Relaxed crystal structures

Li2CuBN2 (P42/mnm), relaxed in r2SCAN:
{"group": "P4_2/mnm", "cell": {"a": 4.491, "c": 5.761}, "sites": [["Cu", "2b", 0, 0, 0.5], ["Li", "4d", 0, 0.5, 0.25], ["B", "2a", 0, 0, 0], ["N", "4f", 0.2105, 0.2105, 0]]}

Li3BiN2 (P-3m1), relaxed in r2SCAN:
{"group": "P-3m1", "cell": {"a": 3.562, "c": 5.877}, "sites": [["Bi", "1a", 0, 0, 0], ["N", "2d", "1/3", "2/3", 0.2848], ["Li", "2d", "1/3", "2/3", 0.6471], ["Li", "1b", 0, 0, 0.5]]}

Li3BiN2 (Cm), relaxed in r2SCAN:
{"group": "Cm", "cell": {"a": 11.436, "b": 3.328, "c": 5.606, "beta": 117.87}, "sites": [["Bi", "2a", 0.11, 0, 0.97], ["N", "2a", 0.2215, 0, 0.3958], ["N", "2a", 0.7241, 0, 0.9083], ["Li", "2a", 0.3024, 0, 0.7908], ["Li", "2a", 0.6563, 0, 0.5021], ["Li", "2a", 0.8103, 0, 0.3354]]}

Li6BBiN2 (Cmmm), relaxed in r2SCAN:
{"group": "Cmmm", "cell": {"a": 7.115, "b": 5.972, "c": 6.309}, "sites": [["B", "2a", 0, 0, 0], ["N", "4g", 0.189, 0, 0], ["Li", "2b", 0.5, 0, 0], ["Li", "8m", 0.25, 0.25, 0.2086], ["Bi", "2c", 0.5, 0, 0.5], ["Li", "2d", 0, 0, 0.5]]}

Li6BBiN2 (P1), relaxed in r2SCAN:
{"group": "P1", "cell": {"a": 5.062, "b": 5.061, "c": 5.765, "alpha": 88.84, "beta": 90.04, "gamma": 68.01}, "sites": [["B", "1a", 0, 0, 0], ["N", "1a", 0.1384, 0.1777, 0.0316], ["N", "1a", 0.8467, 0.8341, 1.0027], ["Li", "1a", 0.6964, 0.5074, 1.0183], ["Li", "1a", 0.0932, 0.521, 0.2152], ["Li", "1a", 0.5201, 0.0135, 0.2187], ["Li", "1a", 0.0574, 0.5226, 0.7757], ["Li", "1a", 0.5001, 0.0206, 0.7916], ["Bi", "1a", 0.5314, 0.5148, 0.5129], ["Li", "1a", 0.0387, 0.054, 0.3947]]}
